Cubic RaCaScNbO6 from first principles

RaCaScNbO6 was derived from Ra2ScSbO6 (Fm-3m; itself a constructed crystal) by replacing 50% of the Ra by Ca in an ordered pattern, then replacing Sb by Nb.

How was it computed?
VASP relaxed the cell in HSE06, with PBE PAW potentials (O, Ca_sv, Sc_sv, Nb_sv, Ra_sv), a 520 eV cutoff, Gaussian smearing of 0.02 eV, 25% exact exchange screened at 0.2 1/Å, and energies, forces and stresses corrected to twice the k-points along each axis by r2SCAN's change. A copy was also relaxed with r2SCAN (VASP) and the machine-learned potential PET-MAD-S 1.6.

Computing times, on virtual CPUs of a shared Intel Xeon server
Method | k-points | One run
HSE06 (VASP) | 3×3×3 | 8.6 min on 16 CPUs
r2SCAN (VASP) | 6×6×6 | 4.5 min on 1 CPU
MVS (VASP) | 6×6×6 | 2.9 min on 1 CPU
LAK (VASP) | 6×6×6 | 3.6 min on 2 CPUs
RS-DDH (VASP) | 3×3×3 | 9.5 min on 4 CPUs
HSE06+BSE (VASP) | 5×5×5 | 16 min on 16 CPUs
PET-MAD-S 1.6 | n/a | 1.5 s on 1 CPU
One run is the wall time to compute the 10-atom cell from scratch, at fixed geometry with those k-points, plus any analysis of its bands, orbitals and charges, which differs between methods. One run of RS-DDH (VASP) leaves out the run for its permittivity. Semilocal runs correct the energies, forces and stresses of HSE06 (VASP) for a coarse k-mesh, and a single run's time leaves them out. The time of a method with +BSE in its name includes its semilocal bands and screening, but not the run whose gap it borrows.

Spin-orbit coupling is left out of the properties listed below, though the crystal holds Ra. The HSE06 k-mesh is coarse, which can put its gap about 0.05 eV off.

Where are the atoms?
The crystal is cubic (F-43m). Its primitive cell in extended XYZ format, in Å:
10
Lattice="0 4.0825 4.0825 4.0825 0 4.0825 4.0825 4.0825 0" pbc="T T T"
O 2.102 4.082 4.082
O 6.063 4.082 4.082
O 4.082 2.102 4.082
O 4.082 6.063 4.082
O 4.082 4.082 2.102
O 4.082 4.082 6.063
Sc 0 0 0
Nb 4.082 4.082 4.082
Ca 2.041 2.041 2.041
Ra 6.124 6.124 6.124

What is known of its stability?
At 0 K, PBEsol in the program VASP finds it unstable, with imaginary vibration at the zone centre (down to 162i cm⁻¹).

What does the calculation predict?
Band gap (eV): HSE06 gives 4.33, r2SCAN gives 3.25
Formation energy (eV/atom): HSE06 gives −3.163, r2SCAN gives −3.328
Volume per atom (Å³): HSE06 gives 13.61, r2SCAN gives 13.75, PET-MAD-S 1.6 gives 13.68
Highest TO phonon at Γ (cm⁻¹): PET-MAD-S 1.6 gives 779

In HSE06 the gap is direct; the valence edge is mainly O p; the conduction edge is mainly Nb d and Sc d. Excitons were added by the Bethe-Salpeter equation (HSE06+BSE, in VASP), on r2SCAN bands moved rigidly to the gap of HSE06. In tests, such excitons' binding energies lay 10 to 90% above those of published calculations. The ions are held still. In a polar crystal their screening weakens the real binding, at times severalfold if it is well under 1 eV. The equation's k-mesh and limited bands can put its refractive index 5% off, or 10% near the absorption edge. HSE06's gap is often 1 to 3 eV too narrow in a wide-gap crystal, and about 1 eV in a thin film, which puts the excitons too low by as much, and an index up to 15% too high. In HSE06+BSE, the lowest direct exciton's binding energy is 0.68 eV and the mean refractive index at 589 nm is 2.24. The binding energy counts from the smallest direct gap, and that exciton is dark or weak.